Relaxed structures: Rh(001) on ZnTiO3(10−14) (ilmenite structure)

The metal film is strained to fit the substrate, and the learned potential PET-MAD placed it. DFT then relaxed the substrate's upper half and the film's two nearest planes, with the rest of the film rigid.

The interface (72 O, 64 Rh, 24 Ti and 24 Zn atoms), relaxed in r2SCAN+rVV10:
184
Lattice="-6.1524 -4.1839 0 8.5356 -12.5516 0 0 0 28.8067" pbc="T T F"
O 1.733 -12.959 5.5
O -1.112 -8.775 5.5
O -3.957 -4.591 5.5
O 4.179 -14.614 6.19
O 1.334 -10.43 6.19
O 5.176 -9.583 6.198
O -1.511 -6.246 6.19
O 2.331 -5.399 6.198
O -0.514 -1.215 6.198
Ti 0.235 -12.381 6.454
Ti -2.61 -8.197 6.454
Ti -5.455 -4.013 6.454
Zn 3.22 -10.2 6.655
Zn 0.375 -6.016 6.655
Zn -2.47 -1.832 6.655
Ti 2.836 -13.558 6.8
Ti -0.009 -9.374 6.8
Ti -2.854 -5.19 6.8
O 1.765 -15.252 7.012
Zn 5.952 -11.191 7.048
O -1.08 -11.068 7.012
Zn 3.107 -7.007 7.048
O -3.925 -6.884 7.012
Zn 0.262 -2.823 7.048
O 3.913 -11.952 7.207
O 1.068 -7.768 7.207
O -1.777 -3.585 7.207
O 1.14 -12.768 7.992
O -1.706 -8.584 7.992
O -4.551 -4.4 7.992
O 6.056 -13.075 8.17
O 3.211 -8.891 8.17
O 0.366 -4.707 8.17
O 3.368 -13.922 8.869
O 0.523 -9.738 8.869
O -2.322 -5.554 8.869
O 5.48 -10.578 8.982
O 2.635 -6.394 8.982
O -0.21 -2.211 8.982
Ti 4.355 -12.375 9.166
Ti 1.51 -8.191 9.166
Ti -1.335 -4.007 9.166
Zn 1.309 -14.439 9.307
Zn -1.536 -10.255 9.307
Zn -4.381 -6.072 9.307
Zn 1.179 -11.495 9.562
Zn -1.666 -7.312 9.562
Zn -4.511 -3.128 9.562
Ti 4.204 -9.401 9.673
Ti 1.358 -5.218 9.673
Ti -1.487 -1.034 9.673
O 3.127 -11.167 9.889
O 0.282 -6.983 9.889
O -2.563 -2.799 9.889
O 8.076 -12.04 9.955
O 5.231 -7.856 9.955
O 2.385 -3.672 9.955
O 5.403 -12.805 10.688
O 2.558 -8.621 10.688
O -0.287 -4.438 10.688
O 1.275 -13.228 10.928
O -1.543 -9.033 10.921
O -4.402 -4.854 10.921
O 4.767 -9.823 11.617
O 1.937 -5.641 11.61
O -0.906 -1.463 11.602
O 3.529 -14.878 11.661
O 0.717 -10.7 11.662
O -2.146 -6.527 11.672
Ti -0.357 -12.454 11.937
Ti -3.179 -8.285 11.933
Zn -0.196 -6.235 11.944
Ti -6.03 -4.102 11.932
Zn -3.045 -2.073 11.894
Zn 2.67 -10.399 11.964
Zn 5.465 -11.567 12.274
Zn 2.618 -7.392 12.279
Zn -0.221 -3.204 12.295
Ti 2.232 -13.778 12.432
Ti -0.539 -9.551 12.408
Ti -3.469 -5.428 12.449
O 7.392 -11.293 12.639
O 4.553 -7.082 12.616
O 1.708 -2.942 12.595
O 3.275 -12.168 12.706
O 0.497 -7.989 12.684
O -2.417 -3.807 12.698
O 5.544 -13.348 13.438
O -5.036 -4.547 13.435
O 0.626 -12.909 13.459
O -2.183 -8.738 13.479
O -0.172 -4.987 13.523
O 2.712 -9.161 13.568
O -0.693 -2.5 14.344
O 2.808 -14.152 14.407
O 5.016 -10.79 14.391
O 0.017 -9.936 14.373
O 2.17 -6.607 14.37
O -2.81 -5.778 14.367
Ti 3.838 -12.561 14.537
Ti -1.847 -4.221 14.514
Ti 1.077 -8.387 14.581
Ti 6.517 -13.829 14.89
Zn 4.061 -6.097 14.9
Ti 3.786 -9.56 15.033
Ti 0.846 -5.465 14.979
Zn 3.472 -15.945 15.088
Zn 0.59 -11.728 15.068
Zn 6.908 -10.509 15.172
Zn -2.227 -7.492 15.162
O -0.145 -7.172 15.254
O -3.064 -3.015 15.343
O 7.651 -12.422 15.383
O 2.663 -11.443 15.409
O 4.628 -7.937 15.424
O 1.834 -3.913 15.403
Zn 0.896 -2.14 15.484
O 5.02 -13.095 15.85
O -0.786 -4.702 16.037
O 2.13 -8.953 16.069
Rh -0.384 -0.637 17.346
Rh 2.859 -12.126 17.475
Rh -1.804 -8.545 17.547
Rh 3.903 -6.932 17.478
Rh 1.807 -3.836 17.493
Rh -3.468 -2.825 17.466
Rh 2.466 -14.765 17.575
Rh 0.334 -11.678 17.645
Rh 6.039 -10.067 17.588
Rh 3.455 -9.571 17.629
Rh 0.728 -9.066 17.573
Rh 1.272 -6.426 17.617
Rh -1.365 -5.961 17.56
Rh -3.954 -5.385 17.557
Rh -0.833 -3.255 17.554
Rh 5.532 -12.668 17.676
Rh 4 -13.756 19.428
Rh 1.421 -13.23 19.446
Rh 7.088 -11.664 19.431
Rh 4.457 -11.119 19.44
Rh -0.729 -10.098 19.44
Rh -0.28 -7.477 19.437
Rh -2.888 -6.947 19.412
Rh 2.825 -5.414 19.398
Rh 0.222 -4.85 19.439
Rh -2.409 -4.34 19.444
Rh -5.006 -3.799 19.412
Rh 0.665 -2.219 19.393
Rh -1.911 -1.746 19.413
Rh 1.857 -10.618 19.479
Rh 4.928 -8.511 19.465
Rh 2.333 -7.992 19.463
Rh 2.461 -14.797 21.347
Rh 5.537 -12.705 21.347
Rh 2.932 -12.182 21.347
Rh 0.327 -11.659 21.347
Rh 6.008 -10.09 21.347
Rh 3.403 -9.567 21.347
Rh 0.798 -9.045 21.347
Rh -1.807 -8.521 21.347
Rh 3.874 -6.953 21.347
Rh 1.269 -6.43 21.347
Rh -1.336 -5.907 21.347
Rh -3.941 -5.384 21.347
Rh 1.741 -3.815 21.347
Rh -0.865 -3.292 21.347
Rh -3.47 -2.769 21.347
Rh -0.393 -0.677 21.347
Rh 3.999 -13.751 23.241
Rh 1.394 -13.228 23.241
Rh 7.075 -11.659 23.241
Rh 4.47 -11.136 23.241
Rh 1.865 -10.613 23.241
Rh -0.74 -10.09 23.241
Rh 4.941 -8.522 23.241
Rh 2.336 -7.999 23.241
Rh -0.269 -7.476 23.241
Rh -2.874 -6.952 23.241
Rh 2.807 -5.384 23.241
Rh 0.202 -4.861 23.241
Rh -2.403 -4.338 23.241
Rh -5.008 -3.815 23.241
Rh 0.674 -2.246 23.241
Rh -1.931 -1.723 23.241

The substrate's slab alone (72 O, 24 Ti and 24 Zn atoms), relaxed in r2SCAN+rVV10:
120
Lattice="-6.1524 -4.1839 0 8.5356 -12.5516 0 0 0 28.8067" pbc="T T F"
O 1.733 -12.959 5.5
O -1.112 -8.775 5.5
O -3.957 -4.591 5.5
O 4.179 -14.614 6.19
O 1.334 -10.43 6.19
O 5.176 -9.583 6.198
O -1.511 -6.246 6.19
O 2.331 -5.399 6.198
O -0.514 -1.215 6.198
Ti 0.235 -12.381 6.454
Ti -2.61 -8.197 6.454
Ti -5.455 -4.013 6.454
Zn 3.22 -10.2 6.655
Zn 0.375 -6.016 6.655
Zn -2.47 -1.832 6.655
Ti 2.836 -13.558 6.8
Ti -0.009 -9.374 6.8
Ti -2.854 -5.19 6.8
O 1.765 -15.252 7.012
Zn 5.952 -11.191 7.048
O -1.08 -11.068 7.012
Zn 3.107 -7.007 7.048
O -3.925 -6.884 7.012
Zn 0.262 -2.823 7.048
O 3.913 -11.952 7.207
O 1.068 -7.768 7.207
O -1.777 -3.585 7.207
O 1.14 -12.768 7.992
O -1.706 -8.584 7.992
O -4.551 -4.4 7.992
O 6.056 -13.075 8.17
O 3.211 -8.891 8.17
O 0.366 -4.707 8.17
O 3.368 -13.922 8.869
O 0.523 -9.738 8.869
O -2.322 -5.554 8.869
O 5.48 -10.578 8.982
O 2.635 -6.394 8.982
O -0.21 -2.211 8.982
Ti 4.355 -12.375 9.166
Ti 1.51 -8.191 9.166
Ti -1.335 -4.007 9.166
Zn 1.309 -14.439 9.307
Zn -1.536 -10.255 9.307
Zn -4.381 -6.072 9.307
Zn 1.179 -11.495 9.562
Zn -1.666 -7.312 9.562
Zn -4.511 -3.128 9.562
Ti 4.204 -9.401 9.673
Ti 1.358 -5.218 9.673
Ti -1.487 -1.034 9.673
O 3.127 -11.167 9.889
O 0.282 -6.983 9.889
O -2.563 -2.799 9.889
O 8.076 -12.04 9.955
O 5.231 -7.856 9.955
O 2.385 -3.672 9.955
O 5.403 -12.805 10.688
O 2.558 -8.621 10.688
O -0.287 -4.438 10.688
O 1.295 -13.194 10.913
O -1.551 -9.01 10.913
O -4.396 -4.826 10.913
O 4.767 -9.815 11.619
O 1.922 -5.631 11.619
O -0.923 -1.447 11.619
O 3.556 -14.861 11.696
O 0.711 -10.677 11.696
O -2.135 -6.493 11.696
Ti 2.484 -16.633 11.909
Ti -0.361 -12.449 11.909
Ti -3.207 -8.265 11.909
Zn 5.505 -14.54 12.02
Zn 2.66 -10.356 12.02
Zn -0.185 -6.172 12.02
Zn 5.378 -11.601 12.266
Zn 2.533 -7.417 12.266
Zn -0.312 -3.233 12.266
Ti 2.335 -13.655 12.426
Ti -0.51 -9.471 12.426
Ti -3.355 -5.288 12.426
O 7.356 -11.268 12.594
O 4.511 -7.084 12.594
O 1.665 -2.9 12.594
O 3.324 -12.106 12.718
O 0.479 -7.922 12.718
O -2.367 -3.739 12.718
O 0.623 -12.957 13.418
O -2.222 -8.773 13.418
O -5.067 -4.59 13.418
O 5.548 -13.264 13.589
O 2.703 -9.08 13.589
O -0.142 -4.896 13.589
O 2.772 -14.077 14.378
O -0.073 -9.893 14.378
O -2.918 -5.71 14.378
Zn 6.883 -10.657 14.531
Zn 4.038 -6.473 14.531
Zn 1.193 -2.289 14.531
O 4.92 -10.777 14.578
O 2.074 -6.593 14.578
O -0.771 -2.41 14.578
Ti 3.85 -12.469 14.785
Ti 1.005 -8.286 14.785
Ti -1.84 -4.102 14.785
Zn 3.463 -15.832 14.933
Zn 0.617 -11.648 14.933
Zn -2.228 -7.464 14.933
Ti 6.451 -13.649 15.129
Ti 3.605 -9.465 15.129
Ti 0.76 -5.281 15.129
O 7.66 -12.262 15.386
O 2.504 -11.418 15.395
O 4.815 -8.078 15.386
O -0.341 -7.234 15.395
O 1.97 -3.894 15.386
O -3.187 -3.051 15.395
O 4.952 -13.073 16.084
O 2.107 -8.889 16.084
O -0.738 -4.705 16.084

The strained film alone (64 Rh atoms), relaxed in r2SCAN+rVV10:
64
Lattice="-6.1524 -4.1839 0 8.5356 -12.5516 0 0 0 28.8067" pbc="T T F"
Rh 2.516 -15.116 18.307
Rh 5.592 -13.024 18.307
Rh 2.987 -12.501 18.307
Rh 0.382 -11.978 18.307
Rh 6.063 -10.409 18.307
Rh 3.458 -9.886 18.307
Rh 0.853 -9.363 18.307
Rh -1.752 -8.84 18.307
Rh 3.929 -7.271 18.307
Rh 1.324 -6.749 18.307
Rh -1.281 -6.226 18.307
Rh -3.886 -5.702 18.307
Rh 1.795 -4.134 18.307
Rh -0.81 -3.611 18.307
Rh -3.415 -3.088 18.307
Rh -0.339 -0.996 18.307
Rh 4.051 -14.069 20.156
Rh 1.446 -13.546 20.156
Rh 7.127 -11.977 20.156
Rh 4.522 -11.454 20.156
Rh 1.917 -10.931 20.156
Rh -0.688 -10.408 20.156
Rh 4.993 -8.839 20.156
Rh 2.388 -8.316 20.156
Rh -0.217 -7.794 20.156
Rh -2.822 -7.27 20.156
Rh 2.859 -5.702 20.156
Rh 0.254 -5.179 20.156
Rh -2.351 -4.656 20.156
Rh -4.956 -4.133 20.156
Rh 0.726 -2.564 20.156
Rh -1.879 -2.041 20.156
Rh 2.512 -15.114 22.068
Rh 5.588 -13.023 22.068
Rh 2.983 -12.5 22.068
Rh 0.378 -11.977 22.068
Rh 6.059 -10.408 22.068
Rh 3.454 -9.885 22.068
Rh 0.849 -9.362 22.068
Rh -1.756 -8.839 22.068
Rh 3.925 -7.27 22.068
Rh 1.32 -6.747 22.068
Rh -1.285 -6.224 22.068
Rh -3.89 -5.701 22.068
Rh 1.791 -4.132 22.068
Rh -0.814 -3.609 22.068
Rh -3.419 -3.086 22.068
Rh -0.342 -0.994 22.068
Rh 4.05 -14.069 23.962
Rh 1.445 -13.546 23.962
Rh 7.126 -11.977 23.962
Rh 4.521 -11.454 23.962
Rh 1.916 -10.931 23.962
Rh -0.689 -10.408 23.962
Rh 4.992 -8.839 23.962
Rh 2.387 -8.316 23.962
Rh -0.218 -7.793 23.962
Rh -2.823 -7.27 23.962
Rh 2.858 -5.701 23.962
Rh 0.253 -5.178 23.962
Rh -2.352 -4.655 23.962
Rh -4.957 -4.132 23.962
Rh 0.725 -2.563 23.962
Rh -1.88 -2.04 23.962
